Relaxed structures from a DFT study of a Si dangling bond (backed by two Ge and one Si) near the interface of HfO2/SiO2 on Si0.75Ge0.25(001) strained to Si

They can include metastable forms and reference structures, such as a clean host or a free molecule. Learned potentials proposed many of the starting structures, and made any amorphous part.

A reaction's end (Ge22H4Hf33O130Si100, charge +1, net moment 1 μB), relaxed in r2SCAN:
289
Lattice="10.8885 0 0 0 10.8885 0 1.0626 -0.3853 38.1647" pbc="T T T"
O 2.844 2.772 0.105
Si 4.051 3.869 0.212
O 8.315 8.141 0.152
Si 9.48 9.276 0.189
Si 1.593 1.756 0.319
Si 2.002 7.059 0.278
Si 4.076 9.397 0.269
Si 7.209 6.982 0.392
Si 7.505 1.806 0.472
Si 9.149 3.578 0.474
Ge 2.83 0.061 1.543
Si 0.25 8.144 1.496
Si 8.517 0.059 1.633
Si 5.683 2.781 1.605
Si 3.071 5.512 1.638
Ge 5.591 8.187 1.631
Ge 8.308 5.389 1.735
Ge 0.065 2.76 1.769
Si 4.298 1.381 2.927
Si 9.813 6.795 2.949
Ge 1.559 4.217 2.988
Si 1.521 9.527 2.966
Ge 7.022 9.62 2.96
Si 6.917 4.095 3.132
Si 4.335 6.813 3.105
Si 9.764 1.299 3.174
Si 5.614 0.047 4.377
Ge 2.934 2.74 4.362
Si 8.345 2.719 4.432
Si 0.199 5.509 4.438
Si 2.912 8.206 4.371
Ge 8.406 8.164 4.35
Si 0.259 -0.04 4.47
Si 5.651 5.478 4.513
Si 1.588 1.371 5.801
Si 6.976 1.371 5.753
Si 4.261 4.111 5.782
Si 9.733 4.099 5.78
Si 7.041 6.835 5.82
Si 1.567 6.856 5.751
Si 9.743 9.523 5.771
Si 4.285 9.553 5.766
Ge 8.355 0.004 7.145
Si 2.966 0.046 7.17
Si 0.21 2.736 7.164
Ge 5.612 2.721 7.154
Ge 2.905 5.483 7.17
Si 8.408 5.477 7.176
Si 5.658 8.199 7.169
Ge 11.069 8.151 7.178
Si 9.735 1.374 8.526
Ge 6.999 4.125 8.543
Si 4.317 6.823 8.544
Ge 1.57 9.571 8.542
Si 4.291 1.373 8.589
Si 1.542 4.106 8.553
Si 9.721 6.802 8.601
Si 7.007 9.537 8.566
Si 5.688 0.031 9.942
Si 11.034 0.004 9.922
Si 2.946 2.795 9.911
Ge 8.357 2.7 9.964
Si 11.093 5.45 9.958
Si 5.63 5.471 9.958
Ge 2.96 8.177 9.966
Si 8.358 8.185 9.953
Si 1.551 1.396 11.138
Si 9.7 4.116 11.291
Si 1.559 6.807 11.332
Si 6.984 6.83 11.297
Si 4.373 9.56 11.293
Si 6.997 1.343 11.405
Si 4.306 4.114 11.367
Si 9.691 9.544 11.36
Ge 2.953 0.104 12.527
Ge 11.055 2.657 12.565
Si 2.972 5.534 12.715
Ge 8.329 5.471 12.716
Si 11.091 8.178 12.693
Si 8.331 -0.027 12.811
Si 5.657 2.732 12.777
Ge 5.681 8.19 12.768
Ge 1.558 4.075 13.897
Si 1.64 9.59 13.885
Si 4.283 1.33 14.089
Si 9.763 1.314 14.075
Si 9.741 6.846 14.091
Si 6.978 4.097 14.179
Si 4.229 6.911 14.196
Ge 7.03 9.523 14.364
Si 0.538 0.168 15.318
Si 2.633 2.503 15.251
Si 8.707 2.958 15.345
Si 10.916 5.21 15.257
Si 3.249 8.767 15.373
Si 5.05 10.42 15.421
Si 5.828 5.755 15.47
Si 8.251 7.828 15.648
O 1.56 1.372 15.743
O 9.814 4.095 15.802
O 7.058 6.746 15.885
H 0.801 5.82 16.357
O 3.058 3.305 16.588
O 8.175 2.176 16.672
O 11.181 10.232 16.714
H 5.295 -0.036 16.826
O 2.462 8.639 16.832
O 5.097 5.417 16.882
O 8.896 8.068 17.134
Si 1.266 9.353 17.7
O 6.474 3.557 18.016
Si 2.587 3.373 18.14
Si 7.849 2.712 18.173
O 1.062 3.968 18.237
O 10.026 5.896 18.157
Si 5.311 4.649 18.287
Si 9.78 7.483 18.381
O 11.212 8.235 18.387
O 2.678 1.889 18.743
O 9.222 3.458 18.653
O 3.825 4.209 18.801
Si 10.497 4.48 18.823
O 1.956 10.259 18.841
O 7.419 1.506 19.131
O 5.952 5.568 19.45
Si 2.061 0.75 19.697
O 8.992 7.724 19.798
O 0.559 1.271 20.05
O 6.656 10.066 20.139
Si 7.519 0.541 20.416
O 10.723 4.732 20.387
O 9.119 0.26 20.58
O 2.925 0.56 21.038
Si 6.386 5.183 20.97
Si 10.378 1.028 21.214
O 7.829 4.522 21.23
Si 9.189 7.985 21.395
Hf 5.991 8.798 21.479
O 5.28 4.151 21.591
O 6.383 6.657 21.668
O 10.366 8.947 21.733
O 7.07 1.203 21.809
O 3.246 5.747 21.819
Hf 9.709 4.456 22
O 4.141 8.22 22.034
O 10.021 2.412 22.056
O 9.315 6.574 22.244
O 7.852 8.571 22.219
O 2.85 3.129 22.322
Si 3.884 4.355 22.35
O 1.542 7.687 22.306
O 11.026 0.271 22.494
Si 3.006 7.175 22.526
O 5.378 10.274 22.737
Hf 3.146 1.024 22.954
O 11.287 4.807 23.304
Hf 0.686 9.223 23.281
O 2.575 9.945 23.447
Hf 7.574 6.633 23.498
Hf 6.572 0.841 23.7
O 4.898 1.952 23.746
O 1.582 1.803 23.888
O 3.833 4.591 24.007
O 6.464 5.002 23.975
Hf 10.427 1.529 24.118
O 8.854 4.854 24.107
O 8.401 1.973 24.164
O 3.339 7.198 24.201
O 5.871 7.61 24.196
Hf 1.84 3.818 24.33
Hf 4.428 9.185 24.287
O 11.456 7.817 24.816
Hf 10.424 6.022 24.893
O 8.726 7.444 24.948
O 10.629 10.591 24.891
Hf 5.031 5.914 25.14
O 6.211 10.137 25.051
O 3.707 0.328 25.212
Hf 7.495 3.597 25.17
O 10.992 3.064 25.414
O 1.373 5.469 25.625
O 6.575 1.661 25.707
Hf 4.535 2.191 25.881
O 2.709 3 26.055
O 5.58 4.003 26.086
Hf 2.148 7.306 26.166
O 3.707 8.762 26.188
O 6.693 6.26 26.478
O 3.752 6.013 26.665
O 8.595 9.757 26.68
O 9.782 5.981 26.767
Hf 6.811 -0.259 26.916
Hf 8.29 7.575 26.942
Hf 10.513 10.409 26.944
O 1.446 0.765 27.007
O 1.271 9.108 27.024
O 7.988 3.744 27.063
Hf 3.011 10.463 27.059
O 9.915 1.442 27.186
Hf 0.929 2.704 27.31
O 4.681 0.877 27.51
O 6.489 8.8 27.714
Hf 6.5 4.903 28.046
O 1.932 6.888 28.227
O 9.965 7.931 28.178
O 7.258 1.117 28.35
O 10.381 3.899 28.36
Hf 8.867 2.482 28.531
O 2.232 3.776 28.476
O 4.895 3.652 28.607
Hf 3.368 5.458 28.645
O 8.014 6.158 28.706
Hf 9.946 5.841 28.904
O 5.214 6.373 29.004
O 2.761 9.704 29.02
O 10.61 10.321 29.03
Hf 0.825 8.499 29.13
Hf 5.588 1.866 29.355
O 0.914 1.853 29.507
Hf 5.759 8.312 29.543
O 7.288 3.454 29.558
O 5.398 10.464 29.812
O 3.721 1.49 30.057
O 11.057 6.926 30.274
O 9.265 1.866 30.43
Hf 2.348 2.953 30.353
O 2.895 5.1 30.536
O 7.375 8.19 30.524
Hf 10.889 0.476 30.737
Hf 3.595 10.344 30.67
O 9.526 4.65 30.895
O 4.394 8.452 31.046
O 0.915 9.349 31.041
O 5.844 2.485 31.394
Hf 7.919 3.227 31.544
O 1.938 0.843 31.761
O 1.047 3.675 31.808
Si 10.567 4.49 32.109
Si 7.7 8.393 32.092
O 3.493 3.367 32.227
O 7.065 4.913 32.228
Hf 11.152 7.853 32.285
O 9.873 0.078 32.434
O 2.381 7.199 32.417
O 9.16 7.834 32.368
O 7.448 9.941 32.466
Hf 2.502 5.171 32.604
Si 4.823 2.586 32.665
O 7.799 1.697 32.796
O 11.222 5.799 32.779
O 6.489 7.578 32.91
O 3.207 9.824 32.858
Si 8.399 0.233 33.072
Si 2.741 0.462 33.144
O 4.253 1.109 33.056
O 4.713 5.928 33.095
Hf 4.045 7.938 33.106
O 9.749 3.571 33.213
Si 6.363 5.925 33.236
O 5.432 3.309 34
O 11.197 8.704 34.087
O 1.918 0.768 34.466
O 2.423 5.171 34.575
O 8.255 0.046 34.7
O 7.174 5.826 34.655
Si 9.968 3.421 34.867
O 3.408 7.59 34.975
O 11.495 2.874 35.219
O 8.782 2.493 35.425
O 9.629 4.897 35.422
O 9.253 7.456 35.406
O 3.479 2.533 35.497
Si 5.105 2.786 35.519
Si 10.755 8.12 35.51
Si 1.945 1.954 35.575
Si 8.481 6.045 35.601
Si 2.43 6.427 35.585
Si 7.796 1.225 35.699
O 6.184 1.555 35.671
O 11.816 6.962 35.898
O 5.439 3.781 36.779
O 10.807 9.201 36.765
O 1.848 1.268 37.049
O 2.845 5.851 37.062
O 7.868 5.972 37.112
O 8.113 0.756 37.211
H 5.791 9.587 37.231
H 10.728 3.647 37.336
O 4.025 7.91 37.976

A reaction's end (Ge22H4Hf33O130Si100, charge +1, net moment 1 μB), relaxed in r2SCAN:
289
Lattice="10.8885 0 0 0 10.8885 0 1.0626 -0.3853 38.1647" pbc="T T T"
O 8.317 8.15 0.142
Si 1.815 1.564 0.196
O 2.746 2.866 0.188
Si 4.046 3.891 0.239
Si 4.171 9.32 0.246
Si 9.489 9.278 0.184
Si 2.015 7.074 0.265
Si 9.099 3.543 0.364
Si 7.227 6.98 0.403
Si 7.47 1.768 0.469
H 0.712 1.678 1.288
Si 0.265 8.155 1.473
Ge 2.992 -0.015 1.55
Si 8.519 0.057 1.629
Si 5.679 2.789 1.595
Si 3.096 5.554 1.632
Ge 8.359 5.374 1.69
Ge 5.631 8.148 1.66
Ge 10.759 2.968 1.925
Si 9.836 6.801 2.941
Si 1.525 9.547 2.943
Si 4.337 1.401 2.955
Ge 1.614 4.255 3.005
Ge 7.032 9.624 2.977
Si 6.925 4.113 3.108
Si 4.334 6.831 3.136
Si 9.679 1.31 3.233
Ge 8.417 8.16 4.339
Si 5.628 0.048 4.389
Ge 2.937 2.731 4.364
Si 0.205 5.525 4.438
Si 2.904 8.232 4.374
Si 0.267 -0.012 4.452
Si 8.294 2.75 4.47
Si 5.659 5.489 4.508
Si 1.584 1.38 5.812
Si 6.958 1.378 5.789
Si 4.269 4.117 5.781
Si 9.732 4.115 5.787
Si 7.049 6.844 5.823
Si 1.571 6.872 5.761
Si 9.754 9.532 5.76
Si 4.285 9.565 5.777
Ge 8.368 0.011 7.136
Si 2.965 0.056 7.174
Si 0.207 2.748 7.163
Ge 5.596 2.73 7.168
Ge 2.915 5.496 7.16
Si 8.409 5.49 7.179
Si 5.661 8.207 7.165
Ge 11.07 8.164 7.173
Si 9.738 1.383 8.531
Si 1.545 4.121 8.548
Ge 6.998 4.135 8.547
Si 4.321 6.833 8.549
Ge 1.57 9.579 8.549
Si 4.28 1.384 8.604
Si 9.721 6.817 8.605
Si 7.011 9.549 8.562
Si 5.69 0.039 9.935
Si 11.036 0.014 9.917
Si 2.939 2.809 9.912
Si 11.094 5.462 9.95
Si 8.357 8.197 9.95
Ge 8.356 2.71 9.953
Si 5.631 5.482 9.952
Ge 2.963 8.185 9.959
Si 1.547 1.408 11.143
Si 9.7 4.125 11.288
Si 1.559 6.816 11.33
Si 6.983 6.842 11.297
Si 4.373 9.572 11.293
Si 6.997 1.353 11.401
Si 4.306 4.126 11.365
Si 9.692 9.556 11.359
Ge 2.957 0.117 12.513
Ge 11.048 2.668 12.555
Si 2.971 5.543 12.71
Ge 8.332 5.484 12.7
Si 11.092 8.188 12.685
Si 8.33 -0.015 12.805
Si 5.656 2.74 12.768
Ge 5.678 8.2 12.758
Ge 1.557 4.081 13.892
Si 1.643 9.603 13.877
Si 4.283 1.339 14.085
Si 9.761 1.326 14.073
Si 9.741 6.857 14.086
Si 6.98 4.109 14.166
Si 4.23 6.918 14.193
Ge 7.029 9.532 14.359
Si 2.633 2.509 15.239
Si 10.915 5.219 15.245
Si 0.537 0.178 15.304
Si 8.704 2.973 15.331
Si 3.249 8.775 15.361
Si 5.047 10.425 15.411
Si 5.83 5.761 15.457
Si 8.248 7.838 15.636
O 1.561 1.378 15.739
O 9.811 4.107 15.801
O 7.056 6.755 15.882
H 0.798 5.829 16.347
O 3.056 3.31 16.581
O 8.164 2.194 16.66
O 11.176 10.241 16.703
H 5.288 -0.028 16.817
O 2.459 8.645 16.822
O 5.107 5.411 16.873
O 8.89 8.076 17.128
Si 1.261 9.36 17.684
O 6.459 3.544 18.042
Si 2.581 3.381 18.129
Si 7.845 2.712 18.164
O 1.055 3.972 18.231
O 10.023 5.904 18.156
Si 5.304 4.65 18.28
Si 9.776 7.492 18.37
O 11.207 8.247 18.382
O 2.674 1.9 18.742
O 9.213 3.465 18.651
O 3.814 4.222 18.795
Si 10.49 4.485 18.811
O 1.952 10.265 18.83
O 7.439 1.492 19.116
O 5.943 5.572 19.448
Si 2.054 0.755 19.683
O 8.991 7.729 19.795
O 11.44 1.273 20.043
O 6.654 10.064 20.135
Si 7.519 0.539 20.408
O 10.715 4.73 20.381
O 9.115 0.25 20.594
O 2.916 0.563 21.03
Si 6.375 5.18 20.964
Si 10.377 1.025 21.21
O 7.819 4.522 21.234
Si 9.182 7.983 21.391
Hf 5.986 8.792 21.465
O 5.271 4.146 21.589
O 6.369 6.651 21.67
O 10.353 8.947 21.744
O 7.061 1.206 21.798
O 3.239 5.745 21.82
Hf 9.703 4.455 21.988
O 4.137 8.219 22.049
O 10.017 2.408 22.056
O 9.309 6.572 22.243
O 7.841 8.563 22.215
O 2.837 3.13 22.32
Si 3.876 4.352 22.347
O 1.537 7.687 22.305
O 11.035 0.273 22.49
Si 2.999 7.172 22.528
O 5.381 10.266 22.729
Hf 3.131 1.023 22.941
O 11.278 4.805 23.304
Hf 0.681 9.223 23.279
O 2.572 9.945 23.445
Hf 7.565 6.624 23.492
Hf 6.564 0.84 23.686
O 4.887 1.945 23.737
O 1.576 1.804 23.892
O 3.827 4.585 24.006
O 6.455 4.994 23.981
Hf 10.42 1.53 24.109
O 8.845 4.851 24.108
O 8.393 1.971 24.162
O 3.329 7.191 24.204
O 5.865 7.6 24.204
Hf 1.832 3.818 24.328
Hf 4.425 9.179 24.277
O 11.446 7.816 24.815
Hf 10.414 6.02 24.889
O 8.713 7.438 24.948
O 10.621 10.592 24.888
O 6.205 10.135 25.044
Hf 5.023 5.909 25.142
O 3.7 0.326 25.214
Hf 7.489 3.593 25.17
O 10.982 3.062 25.414
O 1.363 5.467 25.625
O 6.564 1.658 25.7
Hf 4.525 2.188 25.871
O 2.699 3 26.057
O 5.572 3.999 26.094
Hf 2.139 7.305 26.161
O 3.699 8.759 26.182
O 6.682 6.259 26.488
O 3.742 6.01 26.667
O 8.589 9.753 26.677
O 9.773 5.978 26.767
Hf 6.807 -0.26 26.905
Hf 8.281 7.571 26.939
Hf 10.508 10.408 26.937
O 1.439 0.764 27.012
O 1.263 9.106 27.022
O 7.977 3.74 27.067
Hf 3.006 10.463 27.052
O 9.908 1.439 27.188
Hf 0.92 2.703 27.306
O 4.669 0.884 27.51
O 6.479 8.805 27.715
Hf 6.489 4.901 28.049
O 1.918 6.883 28.224
O 9.957 7.925 28.178
O 7.244 1.115 28.346
O 10.368 3.896 28.37
Hf 8.855 2.476 28.527
O 2.22 3.774 28.478
O 4.883 3.657 28.623
Hf 3.359 5.456 28.643
O 8.009 6.147 28.714
Hf 9.941 5.84 28.899
O 5.201 6.378 29.008
O 2.759 9.694 29.014
O 10.602 10.315 29.028
Hf 0.818 8.495 29.125
Hf 5.573 1.858 29.353
O 0.902 1.854 29.515
Hf 5.743 8.317 29.541
O 7.277 3.449 29.562
O 5.379 10.468 29.815
O 3.706 1.491 30.061
O 11.045 6.925 30.277
O 9.249 1.852 30.428
Hf 2.336 2.956 30.356
O 2.873 5.104 30.536
O 7.359 8.189 30.524
Hf 10.877 0.473 30.731
Hf 3.572 10.343 30.669
O 9.522 4.623 30.943
O 0.923 9.348 31.037
O 4.388 8.46 31.057
O 5.841 2.465 31.402
Hf 7.909 3.225 31.536
O 1.93 0.843 31.761
O 1.05 3.669 31.836
Si 7.694 8.4 32.088
O 3.501 3.377 32.22
Si 10.57 4.478 32.154
O 7.053 4.906 32.232
Hf 11.148 7.853 32.279
O 9.873 0.073 32.436
O 2.381 7.203 32.418
O 9.157 7.847 32.362
O 7.442 9.951 32.455
Hf 2.505 5.176 32.603
Si 4.819 2.586 32.667
O 7.814 1.709 32.81
O 11.224 5.805 32.79
O 6.494 7.58 32.919
O 3.195 9.831 32.876
Si 8.398 0.235 33.068
Si 2.727 0.469 33.147
O 4.236 1.12 33.08
O 4.714 5.935 33.102
Hf 4.041 7.944 33.109
Si 6.364 5.927 33.24
O 9.787 3.576 33.293
O 5.421 3.31 34.009
O 11.196 8.698 34.085
O 1.887 0.801 34.458
O 2.422 5.158 34.578
O 8.246 0.035 34.696
O 7.184 5.812 34.656
Si 9.967 3.418 34.94
O 3.402 7.585 34.977
O 11.485 2.875 35.358
O 9.256 7.443 35.404
O 3.481 2.515 35.535
O 8.778 2.47 35.464
Si 5.106 2.78 35.523
O 9.615 4.879 35.525
Si 10.756 8.113 35.507
Si 1.945 1.948 35.6
Si 8.47 6.045 35.625
Si 2.428 6.418 35.584
Si 7.786 1.201 35.705
O 6.174 1.543 35.675
O 11.814 6.954 35.898
O 5.425 3.758 36.798
O 10.811 9.201 36.757
O 1.901 1.194 37.058
O 2.85 5.848 37.061
O 7.826 6.008 37.124
O 8.08 0.707 37.215
H 5.883 9.523 37.214
O 4.053 7.91 37.944

A reaction's end (Ge22H4Hf33O130Si100, charge +1, net moment 1 μB), relaxed in HSE06:
289
Lattice="10.8885 0 0 0 10.8885 0 1.0626 -0.3853 38.1647" pbc="T T T"
O 2.845 2.761 0.132
Si 4.049 3.857 0.228
O 8.318 8.136 0.181
Si 9.482 9.268 0.203
Si 1.597 1.744 0.334
Si 2.004 7.061 0.284
Si 4.074 9.395 0.282
Si 7.21 6.981 0.404
Si 7.499 1.799 0.49
Si 9.137 3.563 0.495
Si 0.252 8.138 1.506
Ge 2.831 0.055 1.562
Si 8.517 0.051 1.641
Si 5.68 2.775 1.622
Si 3.07 5.508 1.641
Ge 5.588 8.181 1.643
Ge 8.305 5.383 1.75
Ge 0.061 2.751 1.78
Si 4.299 1.376 2.94
Ge 1.557 4.215 2.99
Si 9.816 6.788 2.954
Si 1.518 9.519 2.977
Ge 7.021 9.617 2.968
Si 6.913 4.089 3.144
Si 4.332 6.803 3.113
Si 9.762 1.289 3.183
Si 5.613 0.041 4.386
Ge 2.931 2.737 4.366
Si 8.344 2.713 4.435
Si 0.196 5.503 4.444
Si 2.911 8.199 4.376
Ge 8.405 8.157 4.354
Si 5.648 5.473 4.521
Si 0.258 10.841 4.477
Si 1.586 1.367 5.804
Si 6.975 1.366 5.754
Si 4.258 4.106 5.784
Si 9.731 4.093 5.782
Si 7.04 6.83 5.823
Si 1.565 6.851 5.75
Si 4.284 9.547 5.769
Si 9.742 9.517 5.773
Ge 8.354 -0.001 7.145
Si 2.965 0.043 7.169
Si 0.208 2.732 7.164
Ge 5.61 2.716 7.154
Ge 2.902 5.479 7.17
Si 8.408 5.472 7.175
Ge 11.068 8.145 7.178
Si 5.657 8.195 7.168
Si 9.735 1.37 8.522
Ge 6.998 4.121 8.54
Si 4.317 6.82 8.54
Ge 1.569 9.568 8.539
Si 4.288 1.368 8.588
Si 1.538 4.102 8.55
Si 9.72 6.796 8.6
Si 7.005 9.532 8.563
Si 5.688 0.027 9.937
Si 11.03 0 9.916
Si 2.944 2.793 9.904
Si 8.357 8.181 9.945
Ge 8.355 2.696 9.959
Si 11.093 5.445 9.952
Si 5.627 5.468 9.951
Ge 2.961 8.174 9.962
Si 1.549 1.393 11.125
Si 9.7 4.114 11.282
Si 1.557 6.804 11.325
Si 6.981 6.829 11.283
Si 4.375 9.558 11.286
Si 6.994 1.338 11.399
Si 4.304 4.111 11.357
Si 9.69 9.541 11.35
Ge 2.953 0.104 12.514
Ge 11.053 2.652 12.553
Si 2.976 5.536 12.703
Ge 8.326 5.472 12.7
Si 11.089 8.175 12.679
Si 8.331 -0.031 12.798
Si 5.654 2.729 12.763
Ge 5.682 8.187 12.758
Ge 1.559 4.076 13.877
Si 1.639 9.586 13.867
Si 4.282 1.329 14.075
Si 9.76 1.309 14.062
Si 9.736 6.847 14.073
Si 6.975 4.098 14.157
Si 4.232 6.909 14.186
Ge 7.032 9.519 14.351
Si 2.63 2.502 15.233
Si 10.908 5.206 15.23
Si 0.54 0.166 15.296
Si 8.698 2.957 15.321
Si 3.251 8.768 15.351
Si 5.049 10.416 15.397
Si 5.835 5.753 15.456
Si 8.252 7.827 15.637
O 1.557 1.371 15.708
O 9.803 4.094 15.763
O 7.061 6.745 15.865
H 0.781 5.81 16.339
O 3.044 3.298 16.575
O 8.164 2.187 16.651
O 11.191 10.237 16.693
H 5.293 -0.045 16.802
O 2.471 8.649 16.812
O 5.116 5.404 16.868
O 8.899 8.064 17.121
Si 1.275 9.361 17.679
O 6.465 3.538 18.024
Si 2.579 3.378 18.125
Si 7.851 2.711 18.155
O 1.06 3.981 18.228
O 10.04 5.909 18.155
Si 5.311 4.64 18.276
Si 9.79 7.493 18.368
O 11.219 8.247 18.363
O 9.216 3.474 18.62
O 2.66 1.9 18.736
O 3.821 4.211 18.777
Si 10.494 4.487 18.811
O 1.962 10.267 18.821
O 7.449 1.498 19.113
O 5.948 5.555 19.444
Si 2.054 0.753 19.683
O 9.014 7.741 19.789
O 11.437 1.252 20.043
O 6.653 10.072 20.125
Si 7.518 0.541 20.405
O 10.704 4.716 20.377
O 9.113 0.254 20.591
O 2.919 0.573 21.023
Si 6.374 5.183 20.967
Si 10.375 1.022 21.213
O 7.812 4.524 21.24
Si 9.188 7.982 21.389
Hf 5.986 8.796 21.458
O 5.264 4.161 21.591
O 6.368 6.657 21.658
O 7.059 1.204 21.792
O 3.235 5.758 21.828
O 10.352 8.939 21.765
Hf 9.698 4.455 21.995
O 4.144 8.225 22.033
O 10.02 2.406 22.051
O 9.304 6.568 22.228
O 7.842 8.557 22.198
O 2.844 3.145 22.328
O 1.549 7.705 22.307
Si 3.875 4.369 22.354
O 11.025 0.272 22.492
Si 3.008 7.188 22.529
O 5.401 10.258 22.735
Hf 3.129 1.034 22.938
O 11.266 4.801 23.308
Hf 0.69 9.232 23.288
O 2.585 9.957 23.44
Hf 7.565 6.634 23.488
Hf 6.569 0.845 23.685
O 4.882 1.935 23.734
O 1.574 1.817 23.876
O 3.829 4.6 24.008
O 6.459 5.007 23.984
Hf 10.426 1.539 24.109
O 8.844 4.86 24.102
O 8.395 1.982 24.16
O 3.34 7.211 24.202
O 5.869 7.606 24.203
Hf 1.833 3.827 24.334
Hf 4.433 9.192 24.287
O 11.452 7.824 24.818
Hf 10.415 6.029 24.888
O 8.718 7.435 24.942
O 10.632 10.609 24.893
Hf 5.03 5.915 25.149
O 6.21 10.151 25.051
O 3.701 0.329 25.224
Hf 7.487 3.604 25.174
O 10.994 3.061 25.416
O 1.365 5.48 25.613
O 6.564 1.673 25.686
Hf 4.527 2.186 25.866
O 2.702 3.003 26.049
O 5.573 4.004 26.091
Hf 2.145 7.312 26.167
O 3.698 8.77 26.184
O 6.688 6.263 26.487
O 3.743 6.022 26.667
O 8.601 9.76 26.678
O 9.777 5.989 26.764
Hf 6.819 -0.253 26.912
Hf 8.291 7.574 26.941
Hf 10.519 10.422 26.945
O 1.448 0.768 27.019
O 1.271 9.115 27.03
O 7.975 3.746 27.07
Hf 3.01 10.466 27.068
O 9.921 1.45 27.201
Hf 0.927 2.706 27.314
O 4.681 0.894 27.507
O 6.5 8.814 27.721
Hf 6.5 4.912 28.055
O 1.927 6.891 28.224
O 9.966 7.924 28.179
O 7.251 1.13 28.34
O 10.376 3.905 28.362
Hf 8.863 2.49 28.536
O 2.232 3.775 28.479
O 4.898 3.671 28.628
Hf 3.367 5.461 28.647
O 8.016 6.164 28.705
Hf 9.948 5.85 28.9
O 5.206 6.389 29.005
O 2.763 9.705 29.029
O 10.613 10.319 29.028
Hf 0.823 8.502 29.13
Hf 5.585 1.872 29.355
O 0.913 1.859 29.523
Hf 5.764 8.324 29.548
O 7.287 3.454 29.568
O 5.392 10.469 29.804
O 3.724 1.496 30.063
O 11.053 6.93 30.274
O 9.255 1.858 30.428
Hf 2.35 2.96 30.358
O 2.885 5.098 30.535
O 7.374 8.208 30.536
Hf 10.884 0.475 30.737
Hf 3.598 10.353 30.676
O 9.535 4.631 30.921
O 0.901 9.348 31.041
O 4.408 8.47 31.058
O 5.851 2.477 31.406
Hf 7.921 3.225 31.552
O 1.941 0.834 31.765
O 1.062 3.675 31.825
Si 10.581 4.481 32.129
Si 7.71 8.402 32.1
O 3.509 3.379 32.22
O 7.072 4.908 32.25
Hf 11.156 7.851 32.288
O 9.877 0.084 32.438
O 2.394 7.203 32.422
O 9.168 7.841 32.367
O 7.46 9.945 32.485
Hf 2.512 5.177 32.608
Si 4.825 2.587 32.669
O 7.816 1.701 32.807
O 11.237 5.799 32.775
O 6.506 7.58 32.917
O 3.215 9.83 32.864
Si 8.41 0.238 33.083
Si 2.741 0.462 33.149
O 4.245 1.115 33.056
O 4.731 5.942 33.106
Hf 4.056 7.943 33.112
O 9.781 3.571 33.245
Si 6.378 5.931 33.248
O 5.424 3.3 34.012
O 11.193 8.693 34.095
O 1.92 0.772 34.471
O 2.436 5.187 34.577
O 8.267 0.05 34.71
O 7.188 5.834 34.667
Si 9.986 3.416 34.895
O 3.423 7.599 34.981
O 11.51 2.87 35.256
O 8.806 2.482 35.445
O 9.269 7.444 35.424
O 3.488 2.515 35.516
Si 5.111 2.773 35.53
O 9.629 4.887 35.451
Si 10.765 8.116 35.522
Si 1.955 1.941 35.594
Si 8.489 6.042 35.618
Si 2.447 6.437 35.589
Si 7.809 1.224 35.712
O 6.199 1.554 35.673
O 11.836 6.971 35.906
O 5.44 3.759 36.797
O 10.81 9.189 36.782
O 1.865 1.245 37.06
O 2.857 5.862 37.066
O 7.87 5.978 37.125
O 8.109 0.759 37.227
H 5.789 9.586 37.245
H 10.71 3.628 37.355
O 4.019 7.917 37.994
